Relaxed structures from a DFT study of Co at the coincidence interface of Ru(0001) with N-terminated TiN(111)

They can include metastable forms and reference structures, such as a clean host or a free molecule. Learned potentials proposed many of the starting structures, and made any amorphous part.

A periodic cell (CoN52Ru95Ti39, net moment 2.3 μB), relaxed in r2SCAN with the first 42 atoms held:
187
Lattice="10.8172 0 0 -5.4086 9.368 0 0 0 21.232" pbc="T T T"
Ti 9.142 0.447 17.533
Ti 2.053 4.12 17.533
Ti -0.006 6.266 17.526
Ti 2.904 6.96 17.526
Ti -2.039 8.423 17.533
Ti 0.849 9.133 17.526
Ti 4.146 1.973 17.613
Ti 7.047 2.635 17.568
Ti -0.863 3.334 17.613
Ti 4.995 4.84 17.568
Ti -2.886 5.515 17.568
Ti 5.872 7.684 17.613
Ti 1.249 1.207 17.658
N 6.658 4.33 18.434
N 5.812 1.442 18.498
N 8.687 2.13 18.496
N 3.737 3.673 18.496
N -1.236 5.042 18.498
N 4.58 6.506 18.498
N -3.269 7.188 18.496
N 1.652 5.78 18.646
N -0.401 7.94 18.646
N 2.496 8.638 18.646
N 2.963 0.699 18.653
N 0.832 2.946 18.653
N 5.36 9.345 18.653
Ru 1.287 4.35 20.306
Ru -1.457 8.971 20.306
Ru 3.917 9.037 20.306
Ru 2.669 1.918 20.371
Ru 5.381 1.933 20.412
Ru 8.085 2.048 20.424
Ru -0.076 2.082 20.371
Ru 3.967 4.235 20.424
Ru 6.658 4.33 20.426
Ru -1.445 4.423 20.412
Ru 2.571 6.641 20.393
Ru 5.22 6.634 20.412
Ru -2.897 6.708 20.424
Ru -0.116 6.714 20.393
Ru -4.254 8.991 20.371
Ru 1.291 9.004 20.393
Ru -0.101 0.435 1.21
Ru 2.6 0.416 1.21
Ru 5.301 0.413 1.224
Ru 8.019 0.427 1.214
Ru -1.433 2.775 1.24
Ru 1.265 2.764 1.212
Ru 3.957 2.75 1.239
Ru -0.082 5.104 1.225
Ru 2.609 5.103 1.215
Ru -4.168 7.461 1.241
Ru -1.453 7.452 1.215
Ru 1.255 7.451 1.212
Ru 3.954 7.465 1.225
Ru 6.668 2.772 1.256
Ru -2.808 5.109 1.251
Ru 5.312 5.101 1.25
Ru 1.269 4.325 3.347
Ru -0.092 6.666 3.346
Ru 2.615 6.662 3.347
Ru -1.444 9.001 3.345
Ru 3.963 9.012 3.343
Ru -0.085 1.986 3.36
Ru 2.618 1.976 3.36
Ru 5.329 1.977 3.361
Ru 8.026 1.988 3.359
Ru -1.442 4.333 3.371
Ru 3.972 4.317 3.369
Ru 6.672 4.322 3.369
Ru -2.797 6.664 3.358
Ru 5.31 6.66 3.359
Ru -4.151 9.007 3.358
Ru 1.265 9.009 3.351
Ru -0.078 0.411 5.499
Ru 2.625 0.425 5.499
Ru 5.327 0.418 5.52
Ru 8.03 0.412 5.512
Ru -1.436 2.754 5.503
Ru 1.266 2.761 5.501
Ru 3.973 2.761 5.506
Ru 6.673 2.761 5.523
Ru -2.785 5.096 5.516
Ru -0.082 5.098 5.528
Ru 2.625 5.104 5.521
Ru 5.336 5.105 5.514
Ru -4.132 7.446 5.501
Ru -1.429 7.442 5.516
Ru 1.271 7.446 5.518
Ru 3.979 7.444 5.52
Ru -0.072 1.967 7.604
Ru 2.628 1.983 7.612
Ru 8.013 1.99 7.642
Ru 1.283 4.318 7.624
Ru 4.009 4.325 7.648
Ru -2.772 6.636 7.64
Ru 5.344 6.651 7.65
Ru -4.121 9.002 7.608
Ru -1.431 9.001 7.618
Ru 3.987 9.006 7.615
Ru 5.351 1.988 7.662
Ru -1.438 4.313 7.663
Ru 6.686 4.298 7.68
Ru -0.062 6.656 7.652
Ru 2.628 6.668 7.652
Ru 1.273 9.002 7.663
Ru 8.053 0.335 9.705
Ru -0.046 0.362 9.66
Ru 5.325 0.43 9.73
Ru 2.658 0.473 9.661
Ru -1.448 2.66 9.685
Ru 1.216 2.757 9.655
Ru 3.913 2.837 9.71
Ru -0.093 5.078 9.724
Ru 2.602 5.13 9.696
Ru 1.286 7.433 9.734
Ru 4.029 7.422 9.691
Ru -4.019 7.451 9.686
Ru -1.366 7.475 9.682
Ru -2.704 5.065 9.808
Ru 5.347 5.175 9.799
Co 6.637 2.725 9.88
N 6.655 4.353 11.325
N 5.822 1.451 11.46
N 8.711 2.175 11.535
N -1.257 5.089 11.475
N 1.624 5.795 11.452
N 4.524 6.49 11.486
N -0.41 7.949 11.475
N 2.463 8.64 11.484
N 10.769 0.034 11.633
N 2.9 0.7 11.633
N 0.838 2.918 11.623
N 3.699 3.598 11.568
N -3.37 7.25 11.592
Ti 4.585 0.236 12.544
Ti 7.497 0.969 12.542
Ti -0.428 1.731 12.501
Ti 2.487 2.386 12.511
Ti 5.402 3.106 12.474
Ti 8.318 3.88 12.495
Ti 3.278 5.274 12.546
Ti 6.181 6.024 12.48
Ti -1.691 6.776 12.532
Ti 4.114 8.177 12.54
Ti -3.795 8.91 12.513
Ti 0.397 4.608 12.556
Ti 1.235 7.458 12.579
N 4.156 1.944 13.842
N 7.053 2.665 13.806
N -0.861 3.377 13.836
N 4.988 4.819 13.804
N -2.928 5.533 13.81
N -0.019 6.259 13.828
N 2.902 6.976 13.829
N 0.817 9.147 13.825
N 9.137 0.486 13.85
N 1.23 1.216 13.892
N 2.057 4.099 13.853
N 5.811 7.691 13.851
N -2.087 8.426 13.859
Ti 5.811 1.44 15.034
Ti 8.719 2.171 15.036
Ti 3.734 3.625 15.038
Ti 6.644 4.337 14.998
Ti -1.24 5.059 15.039
Ti 1.656 5.801 15.043
Ti 4.55 6.513 15.035
Ti -3.33 7.213 15.041
Ti -0.408 7.921 15.039
Ti 2.46 8.651 15.041
Ti 10.8 0.009 15.071
Ti 2.91 0.736 15.071
Ti 0.817 2.901 15.069
N 7.486 0.969 16.238
N 5.398 3.132 16.21
N 8.316 3.853 16.21
N 3.316 5.292 16.239
N 6.233 6.02 16.21
N -1.67 6.742 16.239
N 4.572 0.252 16.253
N -0.413 1.692 16.283
N 2.483 2.401 16.283
N 0.409 4.576 16.256
N 1.242 7.456 16.266
N 4.152 8.177 16.255
N -3.757 8.909 16.282

A periodic cell (CoN52Ru95Ti39, net moment 1.7 μB), relaxed in r2SCAN with the first 42 atoms held:
187
Lattice="10.8172 0 0 -5.4086 9.368 0 0 0 21.232" pbc="T T T"
Ti 9.142 0.447 17.533
Ti 2.053 4.12 17.533
Ti -0.006 6.266 17.526
Ti 2.904 6.96 17.526
Ti -2.039 8.423 17.533
Ti 0.849 9.133 17.526
Ti 4.146 1.973 17.613
Ti 7.047 2.635 17.568
Ti -0.863 3.334 17.613
Ti 4.995 4.84 17.568
Ti -2.886 5.515 17.568
Ti 5.872 7.684 17.613
Ti 1.249 1.207 17.658
N 6.658 4.33 18.434
N 5.812 1.442 18.498
N 8.687 2.13 18.496
N 3.737 3.673 18.496
N -1.236 5.042 18.498
N 4.58 6.506 18.498
N -3.269 7.188 18.496
N 1.652 5.78 18.646
N -0.401 7.94 18.646
N 2.496 8.638 18.646
N 2.963 0.699 18.653
N 0.832 2.946 18.653
N 5.36 9.345 18.653
Ru 1.287 4.35 20.306
Ru -1.457 8.971 20.306
Ru 3.917 9.037 20.306
Ru 2.669 1.918 20.371
Ru 5.381 1.933 20.412
Ru 8.085 2.048 20.424
Ru -0.076 2.082 20.371
Ru 3.967 4.235 20.424
Ru 6.658 4.33 20.426
Ru -1.445 4.423 20.412
Ru 2.571 6.641 20.393
Ru 5.22 6.634 20.412
Ru -2.897 6.708 20.424
Ru -0.116 6.714 20.393
Ru -4.254 8.991 20.371
Ru 1.291 9.004 20.393
Ru -0.106 0.44 1.211
Ru 2.596 0.422 1.212
Ru 5.296 0.418 1.225
Ru 8.015 0.433 1.214
Ru -1.438 2.779 1.247
Ru 1.26 2.771 1.211
Ru 3.952 2.755 1.242
Ru -0.086 5.11 1.224
Ru 2.603 5.109 1.216
Ru -4.172 7.467 1.243
Ru -1.458 7.459 1.214
Ru 1.251 7.456 1.211
Ru 3.951 7.473 1.227
Ru 6.664 2.778 1.252
Ru -2.813 5.115 1.252
Ru 5.31 5.108 1.254
Ru -0.101 6.679 3.346
Ru 2.606 6.676 3.347
Ru -1.453 9.014 3.346
Ru 1.255 9.021 3.345
Ru -0.095 1.999 3.364
Ru 2.607 1.989 3.363
Ru 5.318 1.988 3.362
Ru 8.016 1.998 3.36
Ru -1.449 4.346 3.365
Ru 1.259 4.338 3.354
Ru 3.961 4.332 3.362
Ru 6.664 4.336 3.374
Ru -2.808 6.676 3.359
Ru 5.301 6.673 3.365
Ru -4.162 9.02 3.361
Ru 3.952 9.026 3.353
Ru -0.094 0.433 5.503
Ru 2.609 0.443 5.504
Ru 5.309 0.442 5.525
Ru 8.013 0.438 5.52
Ru -1.452 2.774 5.513
Ru 1.248 2.78 5.504
Ru 3.955 2.783 5.502
Ru 6.657 2.785 5.512
Ru -2.797 5.113 5.518
Ru -0.097 5.119 5.526
Ru 2.607 5.125 5.521
Ru 5.322 5.127 5.516
Ru -4.147 7.465 5.504
Ru -1.445 7.463 5.518
Ru 1.256 7.465 5.515
Ru 3.963 7.47 5.527
Ru -0.114 2.003 7.621
Ru 2.604 2.006 7.613
Ru 8 2.024 7.649
Ru 1.262 4.34 7.63
Ru 3.988 4.359 7.64
Ru -2.794 6.656 7.64
Ru -4.143 9.028 7.612
Ru -1.454 9.026 7.621
Ru 3.96 9.043 7.633
Ru 5.32 2.016 7.664
Ru -1.454 4.319 7.677
Ru 6.674 4.339 7.691
Ru -0.083 6.685 7.65
Ru 2.612 6.698 7.652
Ru 5.321 6.68 7.657
Ru 1.254 9.024 7.655
Ru -0.058 0.389 9.664
Ru 8.006 0.405 9.716
Ru 2.636 0.49 9.664
Ru 5.303 0.474 9.705
Co -1.493 2.657 9.714
Ru 1.188 2.777 9.666
Ru 3.892 2.871 9.686
Ru -0.094 5.115 9.721
Ru 2.577 5.161 9.691
Ru -4.038 7.478 9.688
Ru -1.389 7.491 9.689
Ru 1.265 7.474 9.719
Ru 3.996 7.466 9.716
Ru 6.592 2.743 9.836
Ru -2.71 5.082 9.811
Ru 5.308 5.219 9.803
N 6.648 4.333 11.283
N 5.838 1.427 11.48
N 8.761 2.143 11.49
N -1.25 5.059 11.462
N 1.636 5.776 11.465
N 4.54 6.471 11.482
N -0.399 7.932 11.478
N 2.49 8.612 11.464
N 10.778 0.009 11.626
N 2.911 0.688 11.635
N 0.852 2.908 11.625
N 3.723 3.572 11.585
N -3.36 7.238 11.585
Ti 4.593 0.218 12.547
Ti 7.528 0.954 12.518
Ti -0.412 1.71 12.485
Ti 2.501 2.374 12.51
Ti 5.405 3.082 12.513
Ti 8.341 3.849 12.477
Ti 3.291 5.257 12.534
Ti 6.198 6.012 12.503
Ti -1.684 6.757 12.521
Ti -3.786 8.893 12.51
Ti 0.408 4.589 12.552
Ti 1.243 7.445 12.573
Ti 4.13 8.154 12.557
N 9.148 0.474 13.844
N 4.165 1.931 13.846
N 7.069 2.649 13.794
N -0.852 3.362 13.831
N 4.996 4.806 13.809
N -2.919 5.512 13.799
N -0.012 6.245 13.824
N 2.908 6.96 13.828
N 5.823 7.676 13.846
N 0.833 9.135 13.824
N 1.241 1.203 13.893
N 2.065 4.087 13.855
N -2.075 8.412 13.854
Ti 5.823 1.424 15.035
Ti 8.724 2.158 15.025
Ti 3.742 3.617 15.04
Ti 6.658 4.324 15.002
Ti -1.24 5.051 15.031
Ti 1.664 5.791 15.041
Ti 4.559 6.497 15.038
Ti -3.323 7.203 15.036
Ti -0.4 7.908 15.04
Ti 2.468 8.64 15.04
Ti 2.918 0.727 15.071
Ti 0.818 2.888 15.069
Ti 5.403 9.364 15.07
N 7.493 0.96 16.237
N 5.405 3.123 16.21
N 8.322 3.844 16.208
N 3.319 5.286 16.241
N 6.24 6.011 16.21
N -1.664 6.735 16.238
N 4.578 0.244 16.253
N -0.406 1.684 16.282
N 2.486 2.395 16.283
N 0.412 4.569 16.253
N 1.246 7.45 16.264
N 4.157 8.169 16.254
N -3.751 8.902 16.282

A periodic cell (CoN52Ru95Ti39, net moment 1.6 μB), relaxed in r2SCAN with the first 42 atoms held:
187
Lattice="10.8172 0 0 -5.4086 9.368 0 0 0 21.232" pbc="T T T"
Ti 9.142 0.447 17.533
Ti 2.053 4.12 17.533
Ti -0.006 6.266 17.526
Ti 2.904 6.96 17.526
Ti -2.039 8.423 17.533
Ti 0.849 9.133 17.526
Ti 4.146 1.973 17.613
Ti 7.047 2.635 17.568
Ti -0.863 3.334 17.613
Ti 4.995 4.84 17.568
Ti -2.886 5.515 17.568
Ti 5.872 7.684 17.613
Ti 1.249 1.207 17.658
N 6.658 4.33 18.434
N 5.812 1.442 18.498
N 8.687 2.13 18.496
N 3.737 3.673 18.496
N -1.236 5.042 18.498
N 4.58 6.506 18.498
N -3.269 7.188 18.496
N 1.652 5.78 18.646
N -0.401 7.94 18.646
N 2.496 8.638 18.646
N 2.963 0.699 18.653
N 0.832 2.946 18.653
N 5.36 9.345 18.653
Ru 1.287 4.35 20.306
Ru -1.457 8.971 20.306
Ru 3.917 9.037 20.306
Ru 2.669 1.918 20.371
Ru 5.381 1.933 20.412
Ru 8.085 2.048 20.424
Ru -0.076 2.082 20.371
Ru 3.967 4.235 20.424
Ru 6.658 4.33 20.426
Ru -1.445 4.423 20.412
Ru 2.571 6.641 20.393
Ru 5.22 6.634 20.412
Ru -2.897 6.708 20.424
Ru -0.116 6.714 20.393
Ru -4.254 8.991 20.371
Ru 1.291 9.004 20.393
Ru -0.108 0.439 1.211
Ru 2.593 0.42 1.213
Ru 5.293 0.417 1.224
Ru 8.012 0.432 1.22
Ru -1.44 2.776 1.241
Ru 1.257 2.768 1.212
Ru 3.951 2.753 1.243
Ru -0.088 5.108 1.225
Ru 2.601 5.108 1.216
Ru -4.175 7.465 1.242
Ru -1.461 7.456 1.214
Ru 1.248 7.453 1.211
Ru 3.947 7.468 1.225
Ru 6.661 2.775 1.252
Ru -2.815 5.113 1.252
Ru 5.306 5.106 1.253
Ru 1.254 4.333 3.35
Ru -0.107 6.674 3.346
Ru -1.458 9.008 3.347
Ru 1.25 9.017 3.347
Ru 3.946 9.02 3.347
Ru -0.102 1.993 3.37
Ru 2.602 1.984 3.363
Ru 5.315 1.983 3.37
Ru 8.01 1.993 3.362
Ru -1.456 4.341 3.363
Ru 3.956 4.328 3.362
Ru 6.657 4.331 3.366
Ru -2.813 6.671 3.358
Ru 2.601 6.672 3.355
Ru 5.295 6.668 3.362
Ru -4.167 9.015 3.361
Ru -0.105 0.424 5.503
Ru 2.601 0.435 5.5
Ru 5.3 0.433 5.525
Ru 8.003 0.427 5.532
Ru -1.463 2.764 5.505
Ru 1.239 2.772 5.504
Ru 3.946 2.776 5.504
Ru 6.649 2.777 5.517
Ru -2.81 5.104 5.516
Ru -0.106 5.11 5.524
Ru 2.597 5.121 5.521
Ru 5.31 5.119 5.513
Ru -4.157 7.458 5.502
Ru -1.453 7.455 5.517
Ru 1.246 7.458 5.519
Ru 3.954 7.458 5.525
Ru -0.11 1.98 7.612
Ru 2.593 1.998 7.609
Ru 1.252 4.33 7.622
Ru 3.973 4.352 7.64
Ru -2.807 6.646 7.638
Ru -4.152 9.016 7.61
Ru -1.465 9.013 7.62
Ru 3.938 9.029 7.632
Ru 5.305 2.005 7.665
Ru 7.974 1.978 7.665
Ru -1.469 4.328 7.656
Ru 6.654 4.332 7.685
Ru -0.092 6.672 7.655
Ru 2.594 6.7 7.667
Ru 5.309 6.671 7.659
Ru 1.248 9.015 7.657
Ru -0.068 0.378 9.66
Co 8.002 0.363 9.709
Ru 2.629 0.484 9.656
Ru 5.288 0.465 9.711
Ru -1.504 2.651 9.693
Ru 1.187 2.771 9.661
Ru 3.873 2.869 9.689
Ru -0.132 5.084 9.706
Ru 2.553 5.152 9.693
Ru -4.048 7.468 9.69
Ru -1.408 7.475 9.685
Ru 3.984 7.459 9.731
Ru 6.569 2.729 9.83
Ru -2.738 5.067 9.798
Ru 5.293 5.212 9.799
Ru 1.247 7.483 9.783
N 6.654 4.332 11.3
N 2.499 8.626 11.388
N 5.853 1.424 11.473
N -1.239 5.089 11.48
N 1.656 5.786 11.474
N 4.543 6.472 11.483
N -0.383 7.94 11.456
N 10.782 0.02 11.623
N 2.922 0.689 11.63
N 8.771 2.17 11.569
N 0.862 2.91 11.632
N 3.732 3.572 11.587
N -3.347 7.243 11.582
Ti 4.604 0.229 12.55
Ti 7.534 0.943 12.503
Ti -0.398 1.712 12.504
Ti 2.51 2.374 12.511
Ti 5.422 3.088 12.499
Ti 8.354 3.881 12.492
Ti 0.425 4.601 12.548
Ti 3.305 5.26 12.535
Ti 6.206 6.023 12.5
Ti -1.668 6.774 12.531
Ti 4.131 8.162 12.545
Ti -3.779 8.899 12.507
Ti 1.254 7.451 12.577
N 9.152 0.474 13.844
N 4.172 1.933 13.844
N 7.072 2.652 13.8
N -0.841 3.372 13.843
N 5.004 4.809 13.809
N -2.914 5.522 13.805
N -0.001 6.253 13.825
N 2.917 6.967 13.824
N 5.825 7.683 13.84
N 0.844 9.136 13.817
N 1.248 1.206 13.895
N 2.072 4.092 13.858
N -2.069 8.42 13.853
Ti 5.829 1.424 15.033
Ti 8.726 2.16 15.031
Ti 3.748 3.617 15.039
Ti 6.66 4.328 15.002
Ti -1.23 5.059 15.034
Ti 1.672 5.797 15.04
Ti 4.562 6.503 15.037
Ti -3.318 7.206 15.036
Ti -0.392 7.916 15.039
Ti 2.475 8.646 15.035
Ti 2.923 0.727 15.072
Ti 0.824 2.893 15.073
Ti 5.407 9.364 15.069
N 7.497 0.962 16.238
N 5.409 3.125 16.21
N 8.327 3.847 16.208
N 3.324 5.288 16.239
N 6.243 6.015 16.209
N -1.661 6.739 16.238
N 4.582 0.246 16.254
N -0.403 1.686 16.283
N 2.49 2.397 16.284
N 0.417 4.573 16.254
N 1.25 7.453 16.264
N 4.16 8.171 16.254
N -3.748 8.905 16.284

A periodic cell (CoN52Ru95Ti39, net moment 1.8 μB), relaxed in r2SCAN with the first 42 atoms held:
187
Lattice="10.8172 0 0 -5.4086 9.368 0 0 0 21.232" pbc="T T T"
Ti 9.142 0.447 17.533
Ti 2.053 4.12 17.533
Ti -0.006 6.266 17.526
Ti 2.904 6.96 17.526
Ti -2.039 8.423 17.533
Ti 0.849 9.133 17.526
Ti 4.146 1.973 17.613
Ti 7.047 2.635 17.568
Ti -0.863 3.334 17.613
Ti 4.995 4.84 17.568
Ti -2.886 5.515 17.568
Ti 5.872 7.684 17.613
Ti 1.249 1.207 17.658
N 6.658 4.33 18.434
N 5.812 1.442 18.498
N 8.687 2.13 18.496
N 3.737 3.673 18.496
N -1.236 5.042 18.498
N 4.58 6.506 18.498
N -3.269 7.188 18.496
N 1.652 5.78 18.646
N -0.401 7.94 18.646
N 2.496 8.638 18.646
N 2.963 0.699 18.653
N 0.832 2.946 18.653
N 5.36 9.345 18.653
Ru 1.287 4.35 20.306
Ru -1.457 8.971 20.306
Ru 3.917 9.037 20.306
Ru 2.669 1.918 20.371
Ru 5.381 1.933 20.412
Ru 8.085 2.048 20.424
Ru -0.076 2.082 20.371
Ru 3.967 4.235 20.424
Ru 6.658 4.33 20.426
Ru -1.445 4.423 20.412
Ru 2.571 6.641 20.393
Ru 5.22 6.634 20.412
Ru -2.897 6.708 20.424
Ru -0.116 6.714 20.393
Ru -4.254 8.991 20.371
Ru 1.291 9.004 20.393
Ru -0.107 0.434 1.211
Ru 2.592 0.418 1.213
Ru 5.295 0.414 1.226
Ru 8.013 0.429 1.213
Ru -1.44 2.775 1.242
Ru 1.259 2.766 1.212
Ru 3.95 2.751 1.243
Ru -0.088 5.106 1.224
Ru 2.602 5.104 1.214
Ru -4.175 7.463 1.241
Ru -1.461 7.454 1.215
Ru 1.248 7.452 1.21
Ru 3.948 7.467 1.23
Ru 6.661 2.773 1.253
Ru -2.814 5.111 1.252
Ru 5.307 5.103 1.251
Ru 1.255 4.328 3.346
Ru -0.106 6.67 3.346
Ru 2.601 6.667 3.347
Ru -1.458 9.004 3.347
Ru 3.946 9.015 3.347
Ru -0.1 1.987 3.362
Ru 2.602 1.978 3.364
Ru 5.314 1.979 3.365
Ru 8.01 1.989 3.358
Ru -1.456 4.337 3.362
Ru 3.956 4.324 3.368
Ru 6.658 4.326 3.366
Ru -2.812 6.667 3.358
Ru 5.295 6.663 3.362
Ru -4.167 9.009 3.368
Ru 1.252 9.011 3.354
Ru -0.107 0.416 5.506
Ru 2.6 0.427 5.504
Ru 5.3 0.424 5.527
Ru 8.005 0.42 5.518
Ru -1.459 2.756 5.504
Ru 1.24 2.764 5.502
Ru 3.946 2.769 5.505
Ru 6.646 2.769 5.513
Ru -2.81 5.098 5.513
Ru -0.105 5.102 5.525
Ru 2.597 5.111 5.515
Ru 5.311 5.113 5.515
Ru -1.453 7.447 5.518
Ru 1.247 7.447 5.516
Ru 3.956 7.449 5.534
Ru -4.156 7.45 5.5
Ru -0.109 1.971 7.611
Ru 2.594 1.986 7.611
Ru 7.982 1.993 7.64
Ru 1.251 4.318 7.622
Ru 3.974 4.346 7.645
Ru -2.806 6.636 7.638
Ru -4.158 9.004 7.615
Ru -1.466 9.004 7.623
Ru 3.943 8.993 7.633
Ru 5.303 1.99 7.66
Ru -1.468 4.314 7.654
Ru 6.65 4.322 7.685
Ru -0.095 6.659 7.654
Ru 2.609 6.687 7.654
Ru 5.303 6.664 7.665
Ru 1.238 8.997 7.661
Ru -0.085 0.352 9.662
Ru 5.284 0.448 9.718
Ru 7.993 0.364 9.706
Ru 2.623 0.474 9.663
Ru -1.501 2.649 9.69
Ru 1.187 2.76 9.66
Ru 3.88 2.852 9.69
Ru -0.138 5.073 9.706
Ru 2.559 5.154 9.685
Co 3.997 7.426 9.73
Ru -4.037 7.457 9.695
Ru -1.411 7.462 9.684
Ru 6.583 2.71 9.799
Ru -2.737 5.056 9.797
Ru 5.274 5.208 9.823
Ru 1.238 7.439 9.757
N 6.661 4.332 11.3
N 4.542 6.506 11.436
N 5.851 1.43 11.479
N -1.237 5.093 11.481
N 1.652 5.8 11.459
N -0.386 7.948 11.459
N 2.481 8.631 11.464
N 10.79 0.028 11.628
N 2.92 0.694 11.632
N 8.779 2.176 11.584
N 0.864 2.915 11.632
N 3.735 3.577 11.577
N -3.342 7.246 11.585
Ti 7.527 0.966 12.532
Ti -0.391 1.722 12.516
Ti 2.515 2.382 12.51
Ti 5.426 3.095 12.501
Ti 8.353 3.888 12.495
Ti 0.429 4.604 12.548
Ti 3.308 5.273 12.512
Ti 6.202 6.025 12.474
Ti -1.664 6.778 12.536
Ti 4.134 8.161 12.511
Ti -3.775 8.902 12.513
Ti 4.602 0.234 12.555
Ti 1.254 7.462 12.58
N 4.171 1.938 13.846
N 7.072 2.66 13.808
N -0.839 3.378 13.845
N 2.077 4.101 13.85
N 5.004 4.816 13.798
N -2.915 5.529 13.805
N -0.002 6.256 13.827
N 2.921 6.972 13.82
N 5.826 7.682 13.839
N 0.838 9.142 13.829
N 9.155 0.478 13.851
N 1.25 1.21 13.898
N -2.07 8.423 13.856
Ti 5.825 1.431 15.038
Ti 8.728 2.169 15.036
Ti 3.747 3.625 15.035
Ti 6.66 4.333 15.001
Ti -1.228 5.061 15.037
Ti 1.67 5.798 15.04
Ti 4.564 6.506 15.027
Ti -3.318 7.207 15.036
Ti -0.394 7.918 15.044
Ti 2.477 8.649 15.039
Ti 10.813 0 15.071
Ti 2.921 0.732 15.073
Ti 0.828 2.897 15.073
N 7.497 0.965 16.239
N 5.407 3.13 16.209
N 8.326 3.851 16.211
N 3.325 5.291 16.236
N 6.242 6.017 16.208
N -1.662 6.74 16.24
N 4.581 0.249 16.256
N -0.402 1.688 16.283
N 2.491 2.401 16.283
N 0.418 4.575 16.255
N 1.252 7.454 16.264
N 4.161 8.173 16.253
N -3.748 8.906 16.283
